Relaxed crystal structures

GeF3 (Fm-3m), relaxed in HSE06:
{"group": "Fm-3m", "cell": {"a": 8.083}, "sites": [["Ge", "4a", 0, 0, 0], ["Ge", "4b", 0.5, 0.5, 0.5], ["F", "24e", 0.2231, 0, 0]]}

Rb2GeF6 (P-3m1), relaxed in HSE06:
{"group": "P-3m1", "cell": {"a": 5.905, "c": 4.903}, "sites": [["Ge", "1a", 0, 0, 0], ["Rb", "2d", "1/3", "2/3", 0.7009], ["F", "6i", 0.1459, 0.8541, 0.2076]]}

CaGeF6 (R-3), relaxed in HSE06:
{"group": "R-3", "cell": {"a": 5.655, "c": 14.051}, "sites": [["Ge", "3a", 0, 0, 0], ["Ca", "3b", 0, 0, 0.5], ["F", "18f", 0.1973, -0.0968, 0.0738]]}

ZrGeF6 (R3), relaxed in HSE06:
{"group": "R3", "cell": {"a": 5.587, "c": 16.274}, "sites": [["Zr", "3a", 0, 0, 0], ["Ge", "3a", 0, 0, 0.4866], ["F", "9b", 0.2275, -0.1055, 0.0818], ["F", "9b", -0.2689, 0.039, -0.0648]]}

ZrGeF6 (Fm-3m), relaxed in HSE06:
{"group": "Fm-3m", "cell": {"a": 8.522}, "sites": [["Zr", "4a", 0, 0, 0], ["Ge", "4b", 0.5, 0.5, 0.5], ["F", "24e", 0.2361, 0, 0]]}

SrGeF6 (R-3), relaxed in HSE06:
{"group": "R-3", "cell": {"a": 5.854, "c": 14.586}, "sites": [["Ge", "3a", 0, 0, 0], ["Sr", "3b", 0, 0, 0.5], ["F", "18f", 0.1991, -0.0827, 0.0712]]}

SrGeF6 (R-3m), relaxed in HSE06:
{"group": "R-3m", "cell": {"a": 7.168, "c": 6.867}, "sites": [["Ge", "3a", 0, 0, 0], ["Sr", "3b", 0, 0, 0.5], ["F", "18h", 0.1154, -0.1154, 0.158]]}

BaGeF6 (R-3), relaxed in HSE06:
{"group": "R-3", "cell": {"a": 5.746, "c": 15.217}, "sites": [["Ge", "3a", 0, 0, 0], ["Ba", "3b", 0, 0, 0.5], ["F", "18f", 0.2529, -0.0055, 0.0685]]}

PbGeF6 (R-3), relaxed in HSE06:
{"group": "R-3", "cell": {"a": 5.707, "c": 14.765}, "sites": [["Ge", "3a", 0, 0, 0], ["Pb", "3b", 0, 0, 0.5], ["F", "18f", 0.2393, -0.0338, 0.0705]]}

Cs2GeF6 (P-3m1), relaxed in HSE06:
{"group": "P-3m1", "cell": {"a": 6.191, "c": 5.176}, "sites": [["Ge", "1a", 0, 0, 0], ["Cs", "2d", "1/3", "2/3", 0.7025], ["F", "6i", 0.1391, 0.8609, 0.1976]]}

CsRbGeF6 (P3m1), relaxed in HSE06:
{"group": "P3m1", "cell": {"a": 6.052, "c": 5.239}, "sites": [["Ge", "1a", 0, 0, 0], ["Cs", "1b", "1/3", "2/3", 0.6654], ["Rb", "1c", "2/3", "1/3", 0.2257], ["F", "3d", 0.1419, 0.8581, 0.1961], ["F", "3d", 0.8577, 0.1423, 0.8054]]}

CsRbGeF6 (F-43m), relaxed in HSE06:
{"group": "F-43m", "cell": {"a": 8.938}, "sites": [["Ge", "4a", 0, 0, 0], ["Cs", "4c", 0.25, 0.25, 0.25], ["Rb", "4d", 0.75, 0.75, 0.75], ["F", "24f", 0.2018, 0, 0]]}

CsRbGeF6 (P312), relaxed in HSE06:
{"group": "P312", "cell": {"a": 6.433, "c": 5.701}, "sites": [["Ge", "1a", 0, 0, 0], ["Cs", "1d", "1/3", "2/3", 0.5], ["Rb", "1e", "2/3", "1/3", 0], ["F", "6l", 0.2292, -0.0022, 0.1818]]}
